Relaxed structures: P63mc AlN(11-20) on F-43m LiZnN(110)

2 cells of AlN(11-20) on 3 of LiZnN(110), with [0001] along [001]; the film is strained by −2.2% and −4.0% in the plane and +2.5% along its normal. The learned potential PET-MAD placed the film on the substrate, for up to three pairs of terminations. DFT then relaxed up to 6 Å on each side of the interface, with the rest of the substrate held and the rest of the film rigid, and the same atoms of each slab alone.

The interface (48 Al, 39 Li, 87 N and 39 Zn atoms), relaxed in r2SCAN+rVV10:
213
Lattice="0 4.8597 0 -10.309 0 0 0 0 53.76" pbc="T T F"
Li -6.876 0.002 6.624
Li -3.439 0.002 6.624
Li -0.003 0.002 6.624
N -8.588 3.62 6.982
N -5.152 3.62 6.982
N -1.715 3.62 6.982
Zn -6.872 2.649 7.14
Zn -3.436 2.649 7.14
Zn 0 2.649 7.14
N -6.872 1.208 8.605
N -3.436 1.208 8.605
N 0 1.208 8.605
Zn -8.592 4.84 8.58
Zn -5.156 4.84 8.58
Zn -1.72 4.84 8.58
Li -8.59 2.38 8.719
Li -5.154 2.38 8.719
Li -1.718 2.38 8.719
Li -6.873 0.005 10.338
Li -3.437 0.005 10.338
Li 0 0.005 10.338
Zn -6.872 2.446 10.377
Zn -3.436 2.446 10.377
Zn 0.001 2.446 10.377
N -8.59 3.646 10.367
N -5.154 3.646 10.367
N -1.717 3.646 10.367
Zn -8.591 0 12.064
Zn -5.154 0 12.064
Zn -1.718 0 12.064
N -6.873 1.215 12.064
N -3.436 1.215 12.064
N 0 1.215 12.064
Li -8.591 2.43 12.064
Li -5.154 2.43 12.064
Li -1.718 2.43 12.064
Li -6.873 0 13.782
Li -3.436 0 13.782
Li 0 0 13.782
Zn -6.873 2.43 13.782
Zn -3.436 2.43 13.782
Zn 0 2.43 13.782
N -8.591 3.645 13.782
N -5.154 3.645 13.782
N -1.718 3.645 13.782
Zn -8.591 0 15.5
Zn -5.154 0 15.5
Zn -1.718 0 15.5
N -6.873 1.215 15.5
N -3.436 1.215 15.5
N 0 1.215 15.5
Li -8.591 2.43 15.5
Li -5.154 2.43 15.5
Li -1.718 2.43 15.5
Li -6.873 0 17.218
Li -3.436 0 17.218
Li 0 0 17.218
Zn -6.873 2.43 17.218
Zn -3.436 2.43 17.218
Zn 0 2.43 17.218
N -8.591 3.645 17.218
N -5.154 3.645 17.218
N -1.718 3.645 17.218
Zn -8.591 0 18.937
Zn -5.154 0 18.937
Zn -1.718 0 18.937
N -6.873 1.215 18.937
N -3.436 1.215 18.937
N 0 1.215 18.937
Li -8.591 2.43 18.937
Li -5.154 2.43 18.937
Li -1.718 2.43 18.937
Li -6.873 0 20.655
Li -3.436 0 20.655
Li 0 0 20.655
Zn -6.873 2.43 20.655
Zn -3.436 2.43 20.655
Zn 0 2.43 20.655
N -8.591 3.645 20.655
N -5.154 3.645 20.655
N -1.718 3.645 20.655
Zn -8.591 0 22.373
Zn -5.154 0 22.373
Zn -1.718 0 22.373
N -6.873 1.215 22.373
N -3.436 1.215 22.373
N 0 1.215 22.373
Li -8.591 2.43 22.373
Li -5.154 2.43 22.373
Li -1.718 2.43 22.373
N -8.569 3.646 24.015
Li -0.084 0.038 24.09
Zn -6.789 2.425 24.076
Zn -3.44 2.409 24.11
Zn -0.055 2.475 24.076
N -5.148 3.654 24.122
N -1.739 3.653 24.108
Li -6.896 4.831 24.067
Li -3.351 4.837 24.088
Li -8.494 2.495 25.598
Zn -8.65 0.076 25.687
Zn -5.095 0.125 25.666
N -3.451 1.19 25.818
N -0.01 1.258 25.755
N -6.851 1.221 25.873
Li -1.881 2.43 25.924
Zn -1.746 0.057 25.967
Li -5.067 2.498 26.021
Zn -10.154 2.675 27.118
N -8.606 3.794 27.26
Zn -7.185 2.492 27.548
N -1.457 3.643 27.539
Li -6.913 4.769 27.457
Li -10.198 0.205 27.779
N -5.259 3.252 27.852
Zn -3.328 3.289 27.921
Li -4.847 1.162 28.11
Al -1.008 3.585 29.514
N -5.835 0.507 29.712
N -0.734 0.539 29.673
N -7.57 2.86 29.75
Al -5.822 3.519 29.652
N -2.692 2.89 29.831
Al -7.493 1.109 29.987
Al -2.359 1.16 30.028
Al -10.238 1.083 31.245
N -0.025 2.96 31.163
Al -8.541 3.466 31.206
N -8.5 0.47 31.335
Al -5.089 1.082 31.321
N -5.136 2.943 31.336
N -3.338 0.487 31.396
Al -3.401 3.494 31.398
Al -0.763 3.503 32.836
N -5.933 0.514 32.905
N -0.738 0.525 32.874
Al -7.699 1.067 32.926
N -7.759 2.935 32.875
N -2.533 2.938 32.941
Al -5.985 3.499 32.889
Al -2.503 1.075 32.962
N -8.503 0.508 34.503
N -3.353 0.511 34.509
Al -10.266 1.074 34.484
Al -5.121 1.075 34.49
N -10.3 2.947 34.473
N -5.148 2.947 34.484
Al -8.533 3.497 34.483
Al -3.374 3.502 34.502
N -5.927 0.515 36.081
N -0.772 0.515 36.081
Al -7.693 1.073 36.081
Al -2.538 1.073 36.081
N -7.714 2.944 36.082
N -2.56 2.944 36.082
Al -5.948 3.503 36.082
Al -0.793 3.503 36.082
N -8.504 0.515 37.67
N -3.35 0.515 37.67
Al -10.27 1.073 37.67
Al -5.116 1.073 37.67
N -10.291 2.944 37.671
N -5.137 2.944 37.671
Al -8.525 3.503 37.671
Al -3.37 3.503 37.671
N -5.927 0.515 39.259
N -0.772 0.515 39.259
Al -7.693 1.073 39.259
Al -2.538 1.073 39.259
N -7.714 2.944 39.26
N -2.56 2.944 39.26
Al -5.948 3.503 39.26
Al -0.793 3.503 39.26
N -8.504 0.515 40.848
N -3.35 0.515 40.848
Al -10.27 1.073 40.848
Al -5.116 1.073 40.848
N -10.291 2.944 40.849
N -5.137 2.944 40.849
Al -8.525 3.503 40.849
Al -3.37 3.503 40.849
N -5.928 0.514 42.432
N -0.773 0.514 42.432
Al -7.691 1.074 42.432
Al -2.536 1.074 42.432
N -7.714 2.944 42.433
N -2.56 2.944 42.433
Al -5.951 3.504 42.432
Al -0.796 3.504 42.432
N -8.496 0.517 44.025
N -3.342 0.517 44.025
Al -10.264 1.075 44.004
Al -5.11 1.075 44.004
N -10.301 2.947 44.025
N -5.146 2.947 44.025
Al -8.533 3.505 44.005
Al -3.379 3.505 44.005
N -5.925 0.506 45.602
N -0.771 0.506 45.602
Al -7.682 1.067 45.643
Al -2.527 1.067 45.643
N -7.719 2.937 45.603
N -2.564 2.937 45.603
Al -5.962 3.496 45.642
Al -0.807 3.496 45.642
Al -10.136 1.162 47.033
Al -4.982 1.162 47.033
Al -8.665 3.592 47.033
Al -3.51 3.592 47.033
N -8.484 0.494 47.208
N -3.33 0.494 47.208
N -5.161 2.925 47.207
N -0.007 2.925 47.207

The strained slab of P63mc AlN(11-20) alone (48 Al and 48 N atoms), relaxed in r2SCAN+rVV10:
96
Lattice="0 4.8597 0 -10.309 0 0 0 0 30.72" pbc="T T F"
N -5.894 0.522 6.598
N -0.739 0.522 6.598
N -7.729 2.952 6.598
N -2.575 2.952 6.598
Al -7.551 1.186 6.769
Al -2.396 1.186 6.769
Al -6.073 3.616 6.769
Al -0.918 3.616 6.769
N -8.489 0.53 8.212
N -3.335 0.53 8.212
Al -10.248 1.09 8.168
Al -5.094 1.09 8.169
N -10.288 2.96 8.212
N -5.134 2.96 8.212
Al -8.529 3.519 8.169
Al -3.375 3.519 8.169
N -5.906 0.541 9.79
N -0.752 0.542 9.79
Al -7.677 1.099 9.807
Al -2.522 1.099 9.807
N -7.717 2.971 9.791
N -2.562 2.972 9.79
Al -5.947 3.529 9.807
Al -0.792 3.529 9.807
N -8.493 0.539 11.388
N -3.338 0.539 11.388
Al -10.26 1.098 11.383
Al -5.105 1.098 11.383
N -10.285 2.969 11.388
N -5.13 2.969 11.388
Al -8.518 3.528 11.384
Al -3.363 3.528 11.384
N -5.918 0.541 12.975
N -0.764 0.541 12.975
Al -7.684 1.099 12.975
Al -2.53 1.099 12.975
N -7.705 2.97 12.976
N -2.551 2.97 12.976
Al -5.939 3.53 12.975
Al -0.784 3.53 12.975
N -8.496 0.541 14.564
N -3.341 0.541 14.564
Al -10.261 1.099 14.564
Al -5.107 1.099 14.564
N -10.283 2.97 14.565
N -5.128 2.97 14.565
Al -8.516 3.53 14.564
Al -3.362 3.53 14.564
N -5.918 0.541 16.153
N -0.764 0.541 16.153
Al -7.684 1.099 16.153
Al -2.53 1.099 16.153
N -7.705 2.97 16.154
N -2.551 2.97 16.154
Al -5.939 3.53 16.153
Al -0.784 3.53 16.153
N -8.496 0.541 17.742
N -3.341 0.541 17.742
Al -10.261 1.099 17.742
Al -5.107 1.099 17.742
N -10.283 2.97 17.742
N -5.128 2.97 17.742
Al -8.516 3.53 17.742
Al -3.362 3.53 17.742
N -5.919 0.54 19.326
N -0.764 0.54 19.326
Al -7.682 1.1 19.326
Al -2.528 1.1 19.326
N -7.706 2.97 19.327
N -2.551 2.97 19.327
Al -5.942 3.53 19.326
Al -0.788 3.53 19.326
N -8.488 0.543 20.919
N -3.333 0.543 20.919
Al -10.255 1.101 20.898
Al -5.101 1.101 20.898
N -10.292 2.973 20.919
N -5.138 2.973 20.919
Al -8.525 3.531 20.899
Al -3.37 3.531 20.899
N -5.917 0.532 22.496
N -0.762 0.532 22.496
Al -7.673 1.093 22.537
Al -2.519 1.093 22.537
N -7.71 2.962 22.497
N -2.555 2.962 22.497
Al -5.953 3.522 22.536
Al -0.798 3.522 22.536
Al -10.127 1.188 23.927
Al -4.973 1.188 23.927
Al -8.656 3.618 23.927
Al -3.502 3.618 23.927
N -8.476 0.52 24.102
N -3.321 0.52 24.102
N -10.307 2.951 24.101
N -5.152 2.951 24.101
